Relaxed structures from a DFT study of CF3C(O)2CC(CF3)O adsorbed on Rh(211)

They can include metastable forms and reference structures, such as a clean host or a free molecule. Learned potentials proposed many of the starting structures, and made any amorphous part.

A slab (C5F6O3Rh120), relaxed in rev-vdW-DF2 with the first 60 atoms held:
134
Lattice="13.4753 0 0 -2.6951 13.2031 0 0 0 25" pbc="T T F"
Rh 6.738 0 6
Rh -0.27 1.32 6
Rh 6.199 2.641 6
Rh -0.808 3.961 6
Rh 5.66 5.281 6
Rh -1.347 6.601 6
Rh 5.121 7.922 6
Rh -1.887 9.242 6
Rh 4.582 10.562 6
Rh -2.426 11.883 6
Rh 2.156 0.44 6.778
Rh 8.624 1.76 6.778
Rh 1.617 3.081 6.778
Rh 8.085 4.401 6.778
Rh 1.078 5.721 6.778
Rh 7.546 7.042 6.778
Rh 0.539 8.362 6.778
Rh 7.007 9.682 6.778
Rh 0 11.002 6.778
Rh 6.468 12.323 6.778
Rh 11.05 0.88 7.556
Rh 4.043 2.2 7.556
Rh 10.511 3.521 7.556
Rh 3.504 4.841 7.556
Rh 9.972 6.161 7.556
Rh 2.965 7.482 7.556
Rh 9.433 8.802 7.556
Rh 2.426 10.122 7.556
Rh 8.894 11.443 7.556
Rh 1.887 12.763 7.556
Rh 0 0 8.334
Rh 6.468 1.32 8.334
Rh -0.539 2.641 8.334
Rh 5.929 3.961 8.334
Rh -1.078 5.281 8.334
Rh 5.39 6.601 8.334
Rh -1.617 7.922 8.334
Rh 4.851 9.242 8.334
Rh -2.156 10.562 8.334
Rh 4.312 11.883 8.334
Rh 8.894 0.44 9.112
Rh 1.887 1.76 9.112
Rh 8.355 3.081 9.112
Rh 1.347 4.401 9.112
Rh 7.816 5.721 9.112
Rh 0.808 7.042 9.112
Rh 7.277 8.362 9.112
Rh 0.27 9.682 9.112
Rh 6.738 11.002 9.112
Rh -0.269 12.323 9.112
Rh 4.312 0.88 9.89
Rh 10.78 2.2 9.89
Rh 3.773 3.521 9.89
Rh 10.241 4.841 9.89
Rh 3.234 6.161 9.89
Rh 9.702 7.482 9.89
Rh 2.695 8.802 9.89
Rh 9.163 10.122 9.89
Rh 2.156 11.443 9.89
Rh 8.624 12.763 9.89
Rh 6.176 2.637 10.649
Rh 4.022 13.2 10.643
Rh 13.187 1.319 10.651
Rh 12.649 3.961 10.651
Rh 5.64 5.276 10.653
Rh 12.113 6.599 10.656
Rh 5.099 7.908 10.674
Rh 11.579 9.236 10.652
Rh 4.556 10.549 10.674
Rh 11.028 11.876 10.651
Rh 2.12 0.435 11.39
Rh 8.589 1.757 11.388
Rh 1.587 3.083 11.398
Rh 8.051 4.394 11.389
Rh 1.053 5.717 11.399
Rh 7.515 7.033 11.395
Rh 0.515 8.354 11.397
Rh 6.969 9.671 11.392
Rh -0.038 10.993 11.396
Rh 6.436 12.313 11.389
Rh 11.046 0.879 12.166
Rh 4.034 2.208 12.173
Rh 10.506 3.527 12.174
Rh 3.518 4.868 12.212
Rh 9.975 6.166 12.188
Rh 2.958 7.471 12.18
Rh 9.442 8.786 12.189
Rh 2.406 10.128 12.178
Rh 8.89 11.432 12.174
Rh 1.88 12.769 12.173
Rh 0.001 0.006 13.034
Rh 6.463 1.318 13.033
Rh 12.931 2.637 13.027
Rh 5.931 3.949 13.003
Rh -1.076 5.281 13.035
Rh 11.839 7.921 13.044
Rh 4.882 9.267 13.048
Rh 11.296 10.567 13.025
Rh 4.304 11.9 13.018
Rh 5.416 6.577 13.204
Rh 8.875 0.439 13.69
Rh 1.866 1.763 13.687
Rh 8.343 3.056 13.68
Rh 1.338 4.405 13.699
Rh 7.829 5.674 13.725
Rh 0.789 7.036 13.699
Rh 7.274 8.4 13.729
Rh 0.247 9.682 13.694
Rh 6.74 11.04 13.698
Rh -0.296 12.319 13.685
Rh 4.245 0.871 14.407
Rh 10.732 2.175 14.403
Rh 3.711 3.481 14.422
Rh 10.235 4.779 14.417
Rh 2.56 8.816 14.433
Rh 9.116 10.147 14.419
Rh 2.071 11.46 14.41
Rh 8.576 12.773 14.407
Rh 3.174 6.136 14.498
Rh 9.612 7.462 14.489
C 6.253 7.245 15.048
O 4.532 8.995 15.071
C 7.31 6.358 15.683
C 5.056 7.88 15.82
O 8.456 6.949 16.091
O 4.079 6.953 16.077
F 7.897 4.142 16.436
F 5.763 4.634 16.392
C 6.991 5.159 16.612
F 6.465 9.451 16.978
C 5.45 8.573 17.173
F 4.398 9.258 17.669
F 7.073 5.483 17.913
F 5.839 7.691 18.105

A slab (C5F6O3Rh120), relaxed in rev-vdW-DF2 with the first 60 atoms held:
134
Lattice="13.4753 0 0 -2.6951 13.2031 0 0 0 25" pbc="T T F"
Rh 6.738 0 6
Rh -0.27 1.32 6
Rh 6.199 2.641 6
Rh -0.808 3.961 6
Rh 5.66 5.281 6
Rh -1.347 6.601 6
Rh 5.121 7.922 6
Rh -1.887 9.242 6
Rh 4.582 10.562 6
Rh -2.426 11.883 6
Rh 2.156 0.44 6.778
Rh 8.624 1.76 6.778
Rh 1.617 3.081 6.778
Rh 8.085 4.401 6.778
Rh 1.078 5.721 6.778
Rh 7.546 7.042 6.778
Rh 0.539 8.362 6.778
Rh 7.007 9.682 6.778
Rh 0 11.002 6.778
Rh 6.468 12.323 6.778
Rh 11.05 0.88 7.556
Rh 4.043 2.2 7.556
Rh 10.511 3.521 7.556
Rh 3.504 4.841 7.556
Rh 9.972 6.161 7.556
Rh 2.965 7.482 7.556
Rh 9.433 8.802 7.556
Rh 2.426 10.122 7.556
Rh 8.894 11.443 7.556
Rh 1.887 12.763 7.556
Rh 0 0 8.334
Rh 6.468 1.32 8.334
Rh -0.539 2.641 8.334
Rh 5.929 3.961 8.334
Rh -1.078 5.281 8.334
Rh 5.39 6.601 8.334
Rh -1.617 7.922 8.334
Rh 4.851 9.242 8.334
Rh -2.156 10.562 8.334
Rh 4.312 11.883 8.334
Rh 8.894 0.44 9.112
Rh 1.887 1.76 9.112
Rh 8.355 3.081 9.112
Rh 1.347 4.401 9.112
Rh 7.816 5.721 9.112
Rh 0.808 7.042 9.112
Rh 7.277 8.362 9.112
Rh 0.27 9.682 9.112
Rh 6.738 11.002 9.112
Rh -0.269 12.323 9.112
Rh 4.312 0.88 9.89
Rh 10.78 2.2 9.89
Rh 3.773 3.521 9.89
Rh 10.241 4.841 9.89
Rh 3.234 6.161 9.89
Rh 9.702 7.482 9.89
Rh 2.695 8.802 9.89
Rh 9.163 10.122 9.89
Rh 2.156 11.443 9.89
Rh 8.624 12.763 9.89
Rh 13.192 1.32 10.647
Rh 12.653 3.958 10.647
Rh 12.111 6.599 10.648
Rh 5.101 7.914 10.637
Rh 11.571 9.244 10.65
Rh 4.019 13.19 10.646
Rh 6.175 2.639 10.656
Rh 5.635 5.26 10.687
Rh 4.554 10.556 10.656
Rh 11.029 11.883 10.653
Rh 2.12 0.435 11.409
Rh 8.583 1.75 11.422
Rh 1.583 3.069 11.398
Rh 8.059 4.396 11.383
Rh 1.044 5.713 11.395
Rh 7.515 7.037 11.387
Rh 0.503 8.361 11.397
Rh 6.972 9.68 11.391
Rh -0.027 11.005 11.398
Rh 6.444 12.323 11.395
Rh 11.012 0.872 12.185
Rh 4.021 2.195 12.18
Rh 10.482 3.506 12.192
Rh 3.493 4.824 12.187
Rh 9.972 6.166 12.167
Rh 2.962 7.475 12.172
Rh 9.437 8.812 12.172
Rh 2.416 10.111 12.178
Rh 8.898 11.45 12.174
Rh 1.86 12.78 12.188
Rh 13.465 0.012 13.042
Rh 6.481 1.315 13.02
Rh 12.903 2.648 13.029
Rh 12.389 5.29 13.021
Rh 5.391 6.622 13.023
Rh 11.855 7.921 13.026
Rh 4.857 9.222 13.01
Rh -2.148 10.568 13.024
Rh 4.365 11.847 12.978
Rh 5.934 3.994 13.077
Rh 1.829 1.757 13.694
Rh 8.374 3.124 13.742
Rh 1.322 4.386 13.685
Rh 7.829 5.779 13.68
Rh 0.78 7.045 13.684
Rh 7.272 8.368 13.691
Rh 0.275 9.699 13.699
Rh 6.768 10.986 13.691
Rh -0.274 12.341 13.708
Rh 8.823 0.418 13.87
Rh 10.728 2.191 14.422
Rh 10.223 4.866 14.414
Rh 3.152 6.154 14.406
Rh 9.666 7.49 14.412
Rh 2.635 8.764 14.409
Rh 9.133 10.109 14.413
Rh 2.064 11.426 14.442
Rh 8.585 12.749 14.418
Rh 4.386 0.829 14.519
Rh 3.659 3.578 14.456
O 6.713 3.51 15.034
O 4.082 11.908 15.024
C 6.433 1.08 15.08
C 4.598 13.134 15.414
C 6.184 2.447 15.772
O 4.746 2.458 15.795
F 6.16 11.799 16.626
C 5.31 12.857 16.75
F 8.732 0.693 17.198
C 6.58 2.798 17.247
F 7.89 3.092 17.364
F 5.89 3.897 17.625
F 4.418 12.512 17.709
F 6.273 1.806 18.102

A slab (C5F6O3Rh120), relaxed in rev-vdW-DF2 with the first 60 atoms held:
134
Lattice="13.4753 0 0 -2.6951 13.2031 0 0 0 25" pbc="T T F"
Rh 6.738 0 6
Rh -0.27 1.32 6
Rh 6.199 2.641 6
Rh -0.808 3.961 6
Rh 5.66 5.281 6
Rh -1.347 6.601 6
Rh 5.121 7.922 6
Rh -1.887 9.242 6
Rh 4.582 10.562 6
Rh -2.426 11.883 6
Rh 2.156 0.44 6.778
Rh 8.624 1.76 6.778
Rh 1.617 3.081 6.778
Rh 8.085 4.401 6.778
Rh 1.078 5.721 6.778
Rh 7.546 7.042 6.778
Rh 0.539 8.362 6.778
Rh 7.007 9.682 6.778
Rh 0 11.002 6.778
Rh 6.468 12.323 6.778
Rh 11.05 0.88 7.556
Rh 4.043 2.2 7.556
Rh 10.511 3.521 7.556
Rh 3.504 4.841 7.556
Rh 9.972 6.161 7.556
Rh 2.965 7.482 7.556
Rh 9.433 8.802 7.556
Rh 2.426 10.122 7.556
Rh 8.894 11.443 7.556
Rh 1.887 12.763 7.556
Rh 0 0 8.334
Rh 6.468 1.32 8.334
Rh -0.539 2.641 8.334
Rh 5.929 3.961 8.334
Rh -1.078 5.281 8.334
Rh 5.39 6.601 8.334
Rh -1.617 7.922 8.334
Rh 4.851 9.242 8.334
Rh -2.156 10.562 8.334
Rh 4.312 11.883 8.334
Rh 8.894 0.44 9.112
Rh 1.887 1.76 9.112
Rh 8.355 3.081 9.112
Rh 1.347 4.401 9.112
Rh 7.816 5.721 9.112
Rh 0.808 7.042 9.112
Rh 7.277 8.362 9.112
Rh 0.27 9.682 9.112
Rh 6.738 11.002 9.112
Rh -0.269 12.323 9.112
Rh 4.312 0.88 9.89
Rh 10.78 2.2 9.89
Rh 3.773 3.521 9.89
Rh 10.241 4.841 9.89
Rh 3.234 6.161 9.89
Rh 9.702 7.482 9.89
Rh 2.695 8.802 9.89
Rh 9.163 10.122 9.89
Rh 2.156 11.443 9.89
Rh 8.624 12.763 9.89
Rh 6.72 0 10.642
Rh 13.185 1.32 10.65
Rh 12.118 6.597 10.644
Rh 11.57 9.237 10.646
Rh 4.562 10.561 10.642
Rh 11.032 11.88 10.649
Rh 6.175 2.645 10.652
Rh 12.649 3.958 10.65
Rh 5.632 5.278 10.668
Rh 5.097 7.912 10.665
Rh 2.123 0.436 11.396
Rh 8.587 1.766 11.405
Rh 1.583 3.073 11.404
Rh 8.036 4.391 11.449
Rh 1.048 5.71 11.398
Rh 7.518 7.028 11.412
Rh 0.504 8.351 11.397
Rh 6.979 9.672 11.391
Rh -0.033 10.996 11.391
Rh 6.434 12.319 11.387
Rh 11.042 0.881 12.169
Rh 4.036 2.194 12.184
Rh 10.487 3.516 12.188
Rh 3.49 4.83 12.172
Rh 9.966 6.156 12.178
Rh 2.953 7.489 12.175
Rh 9.434 8.805 12.167
Rh 2.421 10.125 12.172
Rh 8.891 11.446 12.171
Rh 1.883 12.763 12.171
Rh 6.462 1.301 12.979
Rh 12.932 2.637 13.026
Rh -1.081 5.289 13.015
Rh 5.426 6.635 13.025
Rh 11.85 7.931 13.015
Rh 4.849 9.265 13.015
Rh -2.15 10.565 13.033
Rh 4.31 11.884 13.032
Rh 10.77 13.195 13.025
Rh 5.944 3.973 13.17
Rh 8.89 0.425 13.684
Rh 1.861 1.75 13.703
Rh 1.332 4.391 13.707
Rh 7.854 5.745 13.749
Rh 0.798 7.038 13.696
Rh 7.296 8.409 13.697
Rh 0.247 9.675 13.687
Rh 6.725 11.011 13.691
Rh -0.291 12.325 13.687
Rh 8.352 3.05 13.786
Rh 4.261 0.847 14.412
Rh 10.766 2.173 14.415
Rh 10.257 4.837 14.418
Rh 3.099 6.138 14.436
Rh 9.704 7.504 14.414
Rh 2.618 8.816 14.41
Rh 9.127 10.136 14.41
Rh 2.087 11.424 14.403
Rh 8.576 12.752 14.41
Rh 3.738 3.501 14.453
O 5.033 6.483 15.064
C 5.56 4.065 15.215
O 7.151 5.803 15.647
O 7.486 2.688 15.688
C 5.822 5.522 15.758
C 6.307 3.034 15.948
F 5.524 0.931 16.788
C 5.708 2.248 17.148
C 5.436 5.751 17.257
F 4.513 2.718 17.542
F 4.118 5.522 17.472
F 5.699 7.017 17.624
F 6.14 4.93 18.071
F 6.545 2.241 18.193

A slab (C5F6O3Rh120), relaxed in rev-vdW-DF2 with the first 60 atoms held:
134
Lattice="13.4753 0 0 -2.6951 13.2031 0 0 0 25" pbc="T T F"
Rh 6.738 0 6
Rh -0.27 1.32 6
Rh 6.199 2.641 6
Rh -0.808 3.961 6
Rh 5.66 5.281 6
Rh -1.347 6.601 6
Rh 5.121 7.922 6
Rh -1.887 9.242 6
Rh 4.582 10.562 6
Rh -2.426 11.883 6
Rh 2.156 0.44 6.778
Rh 8.624 1.76 6.778
Rh 1.617 3.081 6.778
Rh 8.085 4.401 6.778
Rh 1.078 5.721 6.778
Rh 7.546 7.042 6.778
Rh 0.539 8.362 6.778
Rh 7.007 9.682 6.778
Rh 0 11.002 6.778
Rh 6.468 12.323 6.778
Rh 11.05 0.88 7.556
Rh 4.043 2.2 7.556
Rh 10.511 3.521 7.556
Rh 3.504 4.841 7.556
Rh 9.972 6.161 7.556
Rh 2.965 7.482 7.556
Rh 9.433 8.802 7.556
Rh 2.426 10.122 7.556
Rh 8.894 11.443 7.556
Rh 1.887 12.763 7.556
Rh 0 0 8.334
Rh 6.468 1.32 8.334
Rh -0.539 2.641 8.334
Rh 5.929 3.961 8.334
Rh -1.078 5.281 8.334
Rh 5.39 6.601 8.334
Rh -1.617 7.922 8.334
Rh 4.851 9.242 8.334
Rh -2.156 10.562 8.334
Rh 4.312 11.883 8.334
Rh 8.894 0.44 9.112
Rh 1.887 1.76 9.112
Rh 8.355 3.081 9.112
Rh 1.347 4.401 9.112
Rh 7.816 5.721 9.112
Rh 0.808 7.042 9.112
Rh 7.277 8.362 9.112
Rh 0.27 9.682 9.112
Rh 6.738 11.002 9.112
Rh -0.269 12.323 9.112
Rh 4.312 0.88 9.89
Rh 10.78 2.2 9.89
Rh 3.773 3.521 9.89
Rh 10.241 4.841 9.89
Rh 3.234 6.161 9.89
Rh 9.702 7.482 9.89
Rh 2.695 8.802 9.89
Rh 9.163 10.122 9.89
Rh 2.156 11.443 9.89
Rh 8.624 12.763 9.89
Rh 6.177 2.634 10.649
Rh 12.654 3.96 10.645
Rh 12.116 6.598 10.645
Rh 11.573 9.238 10.647
Rh 4.564 10.558 10.638
Rh 6.711 0 10.667
Rh 13.184 1.32 10.651
Rh 5.63 5.284 10.65
Rh 5.099 7.908 10.676
Rh 11.031 11.88 10.651
Rh 2.124 0.436 11.395
Rh 8.595 1.764 11.397
Rh 1.579 3.072 11.407
Rh 8.044 4.397 11.43
Rh 1.047 5.71 11.397
Rh 7.518 7.027 11.421
Rh 0.505 8.35 11.401
Rh 6.979 9.673 11.392
Rh -0.037 10.998 11.399
Rh 6.433 12.321 11.393
Rh 11.05 0.885 12.173
Rh 4.023 2.197 12.167
Rh 10.479 3.516 12.179
Rh 3.484 4.832 12.166
Rh 9.972 6.154 12.18
Rh 2.949 7.487 12.175
Rh 9.433 8.802 12.168
Rh 2.423 10.121 12.174
Rh 8.894 11.448 12.172
Rh 1.876 12.75 12.175
Rh 6.511 1.299 13.009
Rh 12.921 2.645 13.031
Rh 5.929 4.002 13.037
Rh 12.385 5.286 13.019
Rh 5.428 6.629 13.05
Rh 11.852 7.932 13.017
Rh 4.853 9.259 13.019
Rh 11.316 10.557 13.027
Rh 4.317 11.869 13.019
Rh -2.694 13.199 13.023
Rh 8.918 0.429 13.694
Rh 1.863 1.755 13.706
Rh 1.32 4.394 13.705
Rh 0.808 7.029 13.7
Rh 7.291 8.41 13.701
Rh 0.244 9.677 13.688
Rh 6.732 11.007 13.694
Rh -0.266 12.342 13.7
Rh 8.279 3.068 13.833
Rh 7.867 5.747 13.76
Rh 4.209 0.868 14.444
Rh 10.737 2.187 14.414
Rh 3.774 3.495 14.431
Rh 10.228 4.823 14.421
Rh 3.118 6.118 14.435
Rh 9.703 7.508 14.415
Rh 2.622 8.809 14.411
Rh 9.128 10.133 14.413
Rh 2.094 11.41 14.412
Rh 8.59 12.751 14.412
O 6.159 1.506 15.047
C 5.725 3.887 15.096
O 5.058 6.276 15.064
C 6.654 2.75 15.392
C 5.9 5.297 15.744
O 7.188 5.714 15.674
F 8.214 1.414 16.618
C 7.419 2.518 16.717
F 8.213 3.536 17.09
C 5.382 5.432 17.226
F 4.147 4.863 17.342
F 5.268 6.729 17.572
F 6.544 2.261 17.721
F 6.187 4.848 18.122
